Relaxed point defects in ZrNi2Si3 (I4/mmm)

Each is one defect in a periodic cell, named by the atoms that it adds and removes. Nearby atoms may have rearranged, and its site needn't be the most stable one. Unless it was free, the lattice is the bulk crystal's, which may come from another functional.

One Zr vacancy (Ni36Si54Zr17), relaxed in PBEsol:
107
Lattice="11.3054 0 0 -5.6527 -5.6527 11.6512 0 -22.6107 23.3024" pbc="T T T"
Ni 1.907 -1.907 2.325
Ni 5.653 -1.884 2.332
Ni 9.398 -1.907 2.325
Ni 0 -5.653 5.831
Ni 3.761 -5.653 5.827
Ni 7.544 -5.653 5.827
Ni -1.881 -3.751 5.819
Ni 1.881 -3.751 5.819
Ni 5.653 -3.761 5.827
Si 0 -3.772 7.106
Si 3.767 -3.767 7.097
Si 7.538 -3.767 7.097
Zr -1.884 -5.653 8.151
Zr 1.884 -5.653 8.151
Zr 5.653 -5.653 8.162
Ni 0 -7.534 9.323
Ni 3.776 -7.53 9.321
Ni 7.53 -7.53 9.321
Si 0 -9.418 10.478
Si 3.773 -9.419 10.468
Si 7.532 -9.419 10.468
Si 5.653 -7.554 10.5
Si -1.886 -7.532 10.468
Si 1.886 -7.532 10.468
Si -3.751 -5.653 10.5
Si 0 -5.653 10.473
Si 3.751 -5.653 10.5
Si 1.886 -11.305 12.83
Si 5.653 -11.305 12.825
Si 9.42 -11.305 12.83
Si 0 -9.42 12.83
Si 3.766 -9.424 12.819
Si 7.54 -9.424 12.819
Si -1.882 -7.54 12.819
Si 1.882 -7.54 12.819
Si 5.653 -7.47 12.864
Ni 0 -11.305 13.985
Ni 3.769 -11.305 13.983
Ni 7.536 -11.305 13.983
Zr 5.653 -13.193 15.15
Zr 5.653 -9.418 15.15
Zr 1.889 -13.194 15.151
Zr 9.417 -13.194 15.151
Zr -1.889 -9.417 15.151
Zr 1.889 -9.417 15.151
Si 0 -15.078 16.205
Si 3.807 -15.112 16.181
Si 7.499 -15.112 16.181
Si -3.772 -11.305 16.205
Si 0 -11.305 16.208
Si 3.772 -11.305 16.205
Ni 0 -16.958 17.482
Ni 3.754 -16.958 17.499
Ni 7.551 -16.958 17.499
Ni 1.902 -15.077 17.47
Ni 5.653 -15.06 17.499
Ni 9.403 -15.077 17.47
Ni 0 -13.197 17.478
Ni 3.772 -13.207 17.47
Ni 7.534 -13.207 17.47
Si -1.886 -13.191 18.748
Si 1.886 -13.191 18.748
Si 1.881 -16.958 18.757
Si 5.653 -16.958 18.762
Si 9.425 -16.958 18.757
Si 5.653 -13.186 18.757
Zr 0 -18.842 19.802
Zr 3.768 -18.842 19.807
Zr 7.537 -18.842 19.807
Zr -3.768 -15.074 19.807
Zr 0 -15.074 19.802
Zr 3.768 -15.074 19.807
Ni -1.881 -16.958 20.975
Ni 1.881 -16.958 20.975
Ni 5.653 -16.958 20.986
Si 3.766 -20.731 22.119
Si 7.539 -20.731 22.119
Si -1.879 -18.844 22.119
Si 1.879 -18.844 22.119
Si 5.653 -18.845 22.129
Si -3.766 -16.958 22.129
Si 0 -16.958 22.125
Si 3.766 -16.958 22.129
Si 0 -20.709 22.151
Si 1.818 -22.611 24.515
Si 5.653 -22.611 24.476
Si 9.488 -22.611 24.515
Si 0 -20.793 24.515
Si 3.771 -20.724 24.47
Si 7.534 -20.724 24.47
Si -1.887 -18.84 24.47
Si 1.887 -18.84 24.47
Si 5.653 -18.844 24.481
Ni -1.907 -20.704 25.628
Ni 1.907 -20.704 25.628
Ni 5.653 -20.727 25.634
Zr 3.765 -22.611 26.801
Zr 7.54 -22.611 26.801
Si -1.846 -24.457 27.832
Si 1.846 -24.457 27.832
Si 5.653 -24.491 27.856
Ni -3.751 -24.492 29.121
Ni 3.751 -24.492 29.121
Ni 0 -24.509 29.15
Ni -3.776 -26.386 32.624
Ni 0 -26.382 32.626
Ni 3.776 -26.386 32.624

One Ni vacancy (Ni35Si54Zr18), relaxed in PBEsol:
107
Lattice="11.3054 0 0 -5.6527 -5.6527 11.6512 0 -22.6107 23.3024" pbc="T T T"
Ni 1.887 -1.887 2.339
Ni 5.653 -1.891 2.324
Ni 9.418 -1.887 2.339
Ni 0 -5.653 5.828
Ni -1.879 -3.769 5.826
Ni 1.879 -3.769 5.826
Ni 5.653 -3.772 5.82
Si 0 -3.771 7.104
Si 3.768 -3.768 7.097
Si 7.537 -3.768 7.097
Zr 5.653 -5.653 8.149
Zr -1.881 -5.653 8.162
Zr 1.881 -5.653 8.162
Ni 0 -7.587 9.337
Ni 3.779 -7.526 9.318
Ni 7.526 -7.526 9.318
Si 0 -9.571 10.376
Si 3.786 -9.414 10.474
Si 7.519 -9.414 10.474
Si -1.892 -7.519 10.474
Si 1.892 -7.519 10.474
Si 5.653 -7.548 10.483
Si -3.757 -5.653 10.483
Si 0 -5.653 10.456
Si 3.757 -5.653 10.483
Si 1.885 -11.305 12.776
Si 5.653 -11.305 12.82
Si 9.421 -11.305 12.776
Si 0 -9.421 12.776
Si 3.765 -9.422 12.823
Si 7.54 -9.422 12.823
Si -1.883 -7.54 12.823
Si 1.883 -7.54 12.823
Si 5.653 -7.532 12.836
Ni 0 -11.305 13.958
Ni 3.762 -11.305 13.975
Ni 7.544 -11.305 13.975
Zr 1.88 -13.186 15.134
Zr 5.653 -13.188 15.146
Zr 9.425 -13.186 15.134
Zr -1.88 -9.425 15.134
Zr 1.88 -9.425 15.134
Zr 5.653 -9.423 15.146
Si 0 -15.072 16.201
Si 3.773 -15.078 16.218
Si 7.533 -15.078 16.218
Si -3.767 -11.305 16.201
Si 0 -11.305 16.188
Si 3.767 -11.305 16.201
Ni 0 -16.958 17.479
Ni 3.794 -16.958 17.512
Ni 7.511 -16.958 17.512
Ni 1.884 -15.079 17.478
Ni 5.653 -15.099 17.512
Ni 9.421 -15.079 17.478
Ni 0 -13.186 17.472
Ni 3.773 -13.189 17.478
Ni 7.532 -13.189 17.478
Ni -1.881 -11.305 17.472
Ni 1.881 -11.305 17.472
Si -1.885 -13.19 18.748
Si 1.885 -13.19 18.748
Si 1.882 -16.958 18.755
Si 9.424 -16.958 18.755
Si 5.653 -13.187 18.755
Si 5.653 -16.958 18.9
Zr 3.761 -18.85 19.823
Zr 7.545 -18.85 19.823
Zr 0 -18.839 19.813
Zr -3.761 -15.066 19.823
Zr 0 -15.077 19.813
Zr 3.761 -15.066 19.823
Ni -1.934 -16.958 20.988
Ni 1.934 -16.958 20.988
Si 5.653 -18.692 22.027
Si -3.918 -16.958 22.027
Si 3.918 -16.958 22.027
Si 0 -20.715 22.134
Si 3.761 -20.745 22.125
Si 7.544 -20.745 22.125
Si -1.866 -18.85 22.125
Si 1.866 -18.85 22.125
Si 0 -16.958 22.107
Si 5.653 -18.843 24.427
Si 1.88 -22.611 24.488
Si 5.653 -22.611 24.472
Si 9.426 -22.611 24.488
Si 0 -20.731 24.488
Si 3.769 -20.723 24.475
Si 7.536 -20.723 24.475
Si -1.888 -18.841 24.475
Si 1.888 -18.841 24.475
Ni -1.887 -20.724 25.641
Ni 1.887 -20.724 25.641
Ni 5.653 -20.72 25.626
Zr 0 -22.611 26.806
Zr 3.77 -22.611 26.797
Zr 7.535 -22.611 26.797
Si -1.88 -24.491 27.87
Si 1.88 -24.491 27.87
Si 5.653 -24.497 27.852
Ni -3.769 -24.49 29.129
Ni 3.769 -24.49 29.129
Ni 0 -24.469 29.164
Ni -3.779 -26.39 32.621
Ni 3.779 -26.39 32.621
Ni 0 -26.33 32.639

One Si vacancy (Ni36Si53Zr18), relaxed in PBEsol:
107
Lattice="11.3054 0 0 -5.6527 -5.6527 11.6512 0 -22.6107 23.3024" pbc="T T T"
Ni 1.892 -1.89 2.327
Ni 5.653 -1.879 2.316
Ni 9.413 -1.89 2.327
Ni 0 -5.65 5.828
Ni -1.88 -3.768 5.823
Ni 1.88 -3.768 5.823
Ni 5.653 -3.768 5.811
Si 0 -3.768 7.104
Si 3.767 -3.768 7.085
Si 7.538 -3.768 7.085
Zr 5.653 -5.653 8.137
Zr -1.885 -5.65 8.158
Zr 1.885 -5.65 8.158
Ni 0 -7.54 9.32
Ni 3.775 -7.524 9.322
Ni 7.53 -7.524 9.322
Si 0 -9.421 10.476
Si 3.754 -9.421 10.466
Si 7.551 -9.421 10.466
Si 5.653 -7.557 10.481
Si -1.887 -7.523 10.47
Si 1.887 -7.523 10.47
Si 0 -5.651 10.472
Si -3.813 -5.636 10.495
Si 3.813 -5.636 10.495
Si 1.9 -11.369 12.819
Si 9.406 -11.369 12.819
Si 5.653 -11.298 12.837
Si 0 -9.421 12.826
Si 3.744 -9.421 12.823
Si 7.561 -9.421 12.823
Si -1.9 -7.473 12.819
Si 1.9 -7.473 12.819
Si 5.653 -7.544 12.837
Ni 0 -11.311 13.967
Ni 3.76 -11.299 13.978
Ni 7.545 -11.299 13.978
Zr 1.891 -13.192 15.141
Zr 9.414 -13.192 15.141
Zr -1.876 -9.421 15.14
Zr 1.876 -9.421 15.14
Zr 5.653 -9.421 15.131
Zr 5.653 -13.189 15.162
Si 0 -15.074 16.192
Si 3.78 -15.074 16.208
Si 7.525 -15.074 16.208
Si -3.771 -11.304 16.196
Si 0 -11.312 16.19
Si 3.771 -11.304 16.196
Ni 3.768 -16.962 17.483
Ni 7.537 -16.962 17.483
Ni 1.885 -15.074 17.473
Ni 5.653 -15.074 17.496
Ni 9.421 -15.074 17.473
Ni -3.768 -13.186 17.483
Ni 0 -13.192 17.472
Ni 3.768 -13.186 17.483
Ni -1.884 -11.306 17.467
Ni 1.884 -11.306 17.467
Si 1.883 -16.96 18.749
Si 9.423 -16.96 18.749
Si -1.883 -13.188 18.749
Si 1.883 -13.188 18.749
Si 5.653 -16.963 18.752
Si 5.653 -13.184 18.752
Zr 0 -18.841 19.788
Zr 3.768 -18.845 19.809
Zr 7.537 -18.845 19.809
Zr -3.766 -15.074 19.805
Zr 0 -15.074 19.802
Zr 3.766 -15.074 19.805
Ni -1.878 -16.971 20.973
Ni 1.878 -16.971 20.973
Ni 5.653 -16.955 20.971
Si 0 -20.726 22.149
Si 3.758 -20.726 22.136
Si 7.548 -20.726 22.136
Si -1.84 -18.859 22.146
Si 1.84 -18.859 22.146
Si 5.653 -18.844 22.123
Si -3.765 -16.972 22.121
Si 3.765 -16.972 22.121
Si 0 -16.938 22.133
Si 1.742 -22.564 24.5
Si 5.653 -22.595 24.472
Si 9.563 -22.564 24.5
Si 3.712 -20.726 24.505
Si 7.593 -20.726 24.505
Si -1.742 -18.889 24.5
Si 1.742 -18.889 24.5
Si 5.653 -18.858 24.472
Ni 5.653 -20.726 25.623
Ni -1.834 -20.726 25.661
Ni 1.834 -20.726 25.661
Zr 0 -22.611 26.813
Zr 3.761 -22.609 26.793
Zr 7.544 -22.609 26.793
Si -1.882 -24.497 27.847
Si 1.882 -24.497 27.847
Si 5.653 -24.488 27.841
Ni 0 -24.497 29.131
Ni 3.769 -24.494 29.118
Ni 7.537 -24.494 29.118
Ni 5.653 -22.608 29.124
Ni -3.766 -26.379 32.604
Ni 0 -26.379 32.63
Ni 3.766 -26.379 32.604
